Relaxed crystal structures

Ti6OsAs2 (P-62m), relaxed in r2SCAN:
{"group": "P-62m", "cell": {"a": 7.036, "c": 3.398}, "sites": [["Ti", "3f", 0.4131, 0, 0], ["Ti", "3g", 0.7394, 0, 0.5], ["Os", "1a", 0, 0, 0], ["As", "2d", "1/3", "2/3", 0.5]]}

HfOsAs (P-62m), relaxed in r2SCAN:
{"group": "P-62m", "cell": {"a": 6.534, "c": 3.956}, "sites": [["Hf", "3f", 0.4208, 0, 0], ["Os", "3g", 0.7535, 0, 0.5], ["As", "1a", 0, 0, 0], ["As", "2d", "1/3", "2/3", 0.5]]}

TiOsSi (P-62m), relaxed in r2SCAN:
{"group": "P-62m", "cell": {"a": 6.443, "c": 3.586}, "sites": [["Ti", "3f", 0.4176, 0, 0], ["Os", "3g", 0.7484, 0, 0.5], ["Si", "1a", 0, 0, 0], ["Si", "2d", "1/3", "2/3", 0.5]]}

Sc3OsAl3Si2 (P-62m), relaxed in r2SCAN:
{"group": "P-62m", "cell": {"a": 6.589, "c": 4.101}, "sites": [["Sc", "3f", 0.4243, 0, 0], ["Al", "3g", 0.7638, 0, 0.5], ["Os", "1a", 0, 0, 0], ["Si", "2d", "1/3", "2/3", 0.5]]}

Sc3OsBe3Si2 (P-62m), relaxed in r2SCAN:
{"group": "P-62m", "cell": {"a": 6.19, "c": 4.032}, "sites": [["Sc", "3f", 0.4267, 0, 0], ["Be", "3g", 0.7787, 0, 0.5], ["Os", "1a", 0, 0, 0], ["Si", "2d", "1/3", "2/3", 0.5]]}

Sc3OsAl5 (P-62m), relaxed in r2SCAN:
{"group": "P-62m", "cell": {"a": 6.708, "c": 4.211}, "sites": [["Sc", "3f", 0.4155, 0, 0], ["Al", "3g", 0.7692, 0, 0.5], ["Os", "1a", 0, 0, 0], ["Al", "2d", "1/3", "2/3", 0.5]]}

Sc3Os3BeSi2 (P-62m), relaxed in r2SCAN:
{"group": "P-62m", "cell": {"a": 6.767, "c": 3.37}, "sites": [["Sc", "3f", 0.3841, 0, 0], ["Os", "3g", 0.7475, 0, 0.5], ["Be", "1a", 0, 0, 0], ["Si", "2d", "1/3", "2/3", 0.5]]}
